Relaxed surfaces of WGa7Si8O28 (P1)

Miller indices refer to the conventional cell with roughly a = 6.5 Å, b = 10.5 Å, c = 8.0 Å, alpha = 109.4°, beta = 99.0°, gamma = 104.3°. A slab's termination, or an adsorbate's site, needn't be the most stable one. Unless it was free, the lattice is the bulk crystal's, which may come from another functional.

A (-111) slab (21 Ga, 84 O, 24 Si and 3 W atoms, net moment 4.9 μB), relaxed in r2SCAN with the first 53 atoms held:
132
Lattice="9.4287 0 0 -1.2928 11.0163 0 0 0 28.8367" pbc="T T F"
Ga 4.07 3.245 11.903
Ga 8.836 3.187 11.899
O 1.238 9.119 12.02
O 7.511 4.525 12.137
O 5.862 9.129 12.093
O 2.724 4.622 12.166
Ga -0.108 10.487 12.286
Ga 4.619 10.615 12.319
O 3.412 7.439 12.514
O 7.93 7.304 12.677
O 3.827 1.703 12.836
O 8.613 1.669 12.845
Si 2.391 8.622 13.074
Si 7.022 8.555 13.114
O 4.829 4.421 13.428
O 0.164 4.346 13.464
Ga 8.246 5.72 13.547
Ga 3.545 5.81 13.518
O 7.996 9.818 13.465
O 3.305 9.903 13.541
O 1.896 0.149 13.982
O 6.696 0.194 14.027
Si 2.944 1.407 14.144
Si 7.673 1.525 14.134
O 6.669 2.762 14.254
O 1.604 7.968 14.305
O 6.179 8.165 14.409
O 2.052 2.703 14.48
Si 1.189 4.039 14.721
Si 5.834 4.054 14.678
O 2.255 5.286 14.825
O 6.901 5.291 14.856
O -0.389 6.476 15.284
O 4.291 6.589 15.289
Ga 4.028 10.702 15.281
O 3.988 1.05 15.385
O 8.636 1.421 15.447
W -0.937 10.657 15.391
Si 0.67 7.7 15.595
Si 5.272 7.853 15.675
O 4.975 3.755 15.992
O -0.176 8.949 16.046
O 0.358 3.896 16.08
O 4.412 9.127 16.126
Ga 3.031 5.93 16.55
Ga 7.693 5.988 16.554
O 6.154 0.846 16.671
O 1.35 0.856 16.744
O 1.706 7.268 16.787
O 6.347 7.365 16.816
Ga 4.808 2.214 16.937
Ga 0.107 2.341 16.97
O 7.036 10.182 17.164
O 7.46 6.413 7.177
Ga 6.75 8.098 7.229
O 2.575 6.251 7.28
O 2.681 9.192 7.805
O 8.039 9.36 7.915
O 4.271 4.256 7.978
O -0.376 4.399 7.988
Ga 1.663 7.602 8.015
Si 3.494 5.591 8.433
Si 8.316 5.785 8.366
O 6.025 1.674 8.776
O 1.32 1.783 8.757
O -0.005 6.943 8.843
Ga 4.821 2.971 9.073
Ga 0.112 3.068 9.051
O 4.472 6.707 9.095
O 6.291 8.4 9.376
Si 2.617 9.602 9.372
Si 7.457 9.605 9.38
O 2.428 5.242 9.635
O 1.829 10.975 9.562
O 6.681 10.991 9.626
O 7.368 5.488 9.69
O 1.854 8.209 9.817
Si 2.263 1.266 9.962
Si 7.042 1.257 9.965
O 3.408 2.44 10.237
O 8.108 2.5 10.171
O 3.882 9.572 10.479
W 4.947 7.854 10.6
O -0.924 9.289 10.63
O 5.425 3.862 10.695
Ga 0.279 7.828 10.693
O 0.713 3.78 10.753
Si 1.658 5.09 11.013
Si 6.498 5.082 10.971
O 1.399 0.951 11.285
O 6.218 1.06 11.343
O 0.75 6.294 11.557
O 5.642 6.314 11.563
O 2.064 10.085 17.423
O 7.403 4.493 17.564
Si 7.294 0.306 17.73
Si 2.49 0.347 17.83
O 2.645 4.62 17.753
O 8.197 1.604 18.128
O 3.453 1.7 18.08
O 3.815 7.137 18.094
O 8.512 7.066 18.148
Ga 7.284 8.536 18.058
Ga 2.457 8.462 18.255
O 5.517 2.892 18.657
O 0.694 3.041 18.7
Si 6.595 4.22 18.924
Si 1.766 4.254 19.044
O 5.237 10.816 19.034
O 1.817 0.252 19.265
O 5.571 5.395 19.271
O 5.964 7.962 19.317
Si 4.735 6.806 19.465
O 1.119 8.022 19.547
O 0.773 5.449 19.616
Si -0.074 6.872 19.585
O 7.925 9.64 19.669
Ga 8.764 2.343 19.818
W 4.257 2.202 19.936
O 3.163 9.529 19.969
O 2.807 3.473 20.101
O 7.517 3.622 20.112
Si 4.496 10.36 20.411
Si -0.496 10.738 20.409
O 3.928 6.931 20.779
O 8.299 7.189 20.793
Ga 6.918 8.513 20.81
O 5.091 0.845 20.916
O -0.089 1.013 20.866
Ga 1.826 8.795 21.223
O 5.578 9.688 21.411
O 0.386 10.019 21.531
